Relaxed surfaces of TiNb2C3 (P-3m1)

Miller indices refer to the conventional cell with roughly a = 3.1 Å, c = 7.7 Å. A slab's termination, or an adsorbate's site, needn't be the most stable one. Unless it was free, the lattice is the bulk crystal's, which may come from another functional.

A (10-12) slab (12 C, 8 Nb and 4 Ti atoms), relaxed in r2SCAN:
24
Lattice="3.1375 0 0 0 9.399 0 0 0 21.4771" pbc="T T F"
C 0 3.139 7.354
C 0 6.284 7.427
C 0 9.359 7.4
Nb 1.569 1.545 7.517
Nb 1.569 4.729 7.543
Ti 1.569 7.81 7.552
C 1.569 1.559 9.563
C 1.569 4.726 9.607
C 1.569 7.783 9.593
Nb 0 3.136 9.67
Ti 0 6.269 9.682
Nb 0 9.363 9.68
Nb 1.569 1.58 11.797
Ti 1.569 4.674 11.795
Nb 1.569 7.807 11.807
C 0 3.16 11.884
C 0 6.217 11.87
C 0 9.384 11.914
Ti 0 3.133 13.925
Nb 0 6.214 13.934
Nb 0 9.398 13.96
C 1.569 1.585 14.077
C 1.569 4.659 14.051
C 1.569 7.804 14.123

A (10-12) slab with H added as an adsorbate (24 C, 1 H, 16 Nb and 8 Ti atoms), relaxed in r2SCAN with the first 24 atoms held:
49
Lattice="6.2749 0 0 0 9.399 0 0 0 21.4771" pbc="T T F"
C 0 3.139 6.104
C 3.137 3.139 6.104
C 0 9.359 6.15
C 3.137 9.359 6.15
C 0 6.284 6.177
C 3.137 6.284 6.177
Nb 1.569 1.545 6.267
Nb 4.706 1.545 6.267
Nb 1.569 4.729 6.293
Nb 4.706 4.729 6.293
Ti 1.569 7.81 6.302
Ti 4.706 7.81 6.302
C 1.569 1.559 8.313
C 4.706 1.559 8.313
C 1.569 7.783 8.343
C 4.706 7.783 8.343
Nb 0 3.136 8.42
Nb 3.137 3.136 8.42
C 1.569 4.726 8.357
C 4.706 4.726 8.357
Ti 0 6.269 8.432
Ti 3.137 6.269 8.432
Nb 0 9.363 8.43
Nb 3.137 9.363 8.43
Nb 1.569 1.583 10.538
Nb 4.706 1.58 10.527
Ti 1.569 4.663 10.53
Ti 4.706 4.673 10.543
Nb 4.706 7.811 10.55
C 0.001 3.164 10.636
C 3.137 3.164 10.636
C 0.003 6.216 10.622
C 3.135 6.216 10.622
Nb 1.569 7.808 10.55
C 0 9.385 10.66
C 3.137 9.385 10.66
Nb 0.004 0.001 12.703
Nb 3.134 0.001 12.703
Ti 3.171 3.107 12.654
Ti 6.241 3.107 12.654
Nb 3.166 6.258 12.672
Nb 6.246 6.258 12.672
C 1.569 1.579 12.82
C 4.706 1.598 12.832
C 4.706 4.672 12.793
C 1.569 4.663 12.913
C 1.569 7.822 12.874
C 4.706 7.81 12.902
H 1.569 4.239 13.952
